Relaxed point defects in Pd5Si (C2/m)

Each is one defect in a periodic cell, named by the atoms that it adds and removes. Nearby atoms may have rearranged, and its site needn't be the most stable one. Unless it was free, the lattice is the bulk crystal's, which may come from another functional.

One interstitial Al atom (AlPd60Si12), relaxed in PBEsol with the lattice free:
73
Lattice="-4.174 3.8896 8.1784 -10.9443 -0.0274 0.0069 -1.4672 -7.7759 8.1635" pbc="T T T"
Pd -7.515 -0.085 1.135
Pd -2.072 -0.077 1.095
Si -9.979 -0.141 1.638
Si -4.508 -0.027 1.65
Pd -3.361 -2.002 2.514
Pd -8.797 -2.024 2.606
Pd -11.521 -1.877 2.595
Pd -6.083 -1.946 2.604
Pd -1.997 -0.024 3.999
Pd -4.777 -3.827 4.073
Pd -10.185 -0.081 4.126
Pd -7.432 -0.117 4.112
Pd -4.723 -0.055 4.067
Pd -3.357 -1.945 5.413
Pd -11.583 1.86 5.429
Pd -6.108 1.924 5.387
Pd -3.404 1.997 5.426
Pd -8.879 -2.058 5.493
Pd -11.574 -1.936 5.478
Pd -8.837 1.927 5.521
Pd -6.111 -1.995 5.603
Si -10.484 -4.091 6.296
Si -13.295 0.012 6.378
Si -7.808 -0.168 6.473
Si -5.095 -4.037 6.554
Pd -1.943 -3.938 6.585
Pd -7.54 -3.926 6.925
Pd -10.178 -0.009 6.934
Pd -4.744 -0.004 6.896
Pd -12.185 -6.496 8.027
Pd -3.722 -5.431 8.049
Pd -9.949 -2.554 7.975
Pd -3.91 -2.467 7.997
Pd -6.93 1.415 7.977
Pd -4.145 2.437 8.046
Pd -6.871 -6.428 8.053
Pd -9.619 -5.395 8.146
Pd -12.355 -1.345 8.085
Pd -12.334 1.428 8.074
Pd -9.573 2.434 8.134
Pd -6.752 -1.467 8.285
Pd -5.775 -4.109 9.018
Pd -12.3 -3.921 9.071
Pd -8.931 -0.064 9.338
Pd -14.395 0.01 9.308
Pd -8.099 -3.49 9.63
Si -5.773 0.225 9.646
Si -11.423 0.051 9.813
Si -3.557 -3.886 9.93
Si -10.262 -4.016 10.035
Pd -4.968 -1.919 10.606
Pd -13.013 -6.011 10.684
Pd -7.526 -5.999 10.69
Pd -13.086 -1.924 10.743
Pd -4.787 -5.902 10.752
Pd -10.291 -1.858 10.811
Pd -10.27 -6.095 10.868
Al -7.587 -1.664 11.022
Pd -6.281 -3.909 11.956
Pd -11.725 -3.963 12.078
Pd -14.428 -0.041 12.137
Pd -6.179 0.043 12.086
Pd -14.415 -3.954 12.213
Pd -8.971 -3.953 12.174
Pd -11.669 -0.008 12.252
Pd -15.829 -2.113 13.506
Pd -7.609 -1.954 13.534
Pd -13.065 -1.96 13.609
Pd -10.349 -2.01 13.623
Si -6.453 -3.903 14.446
Si -11.909 -3.965 14.523
Pd -14.32 -3.95 15.016
Pd -8.883 -3.886 15.006
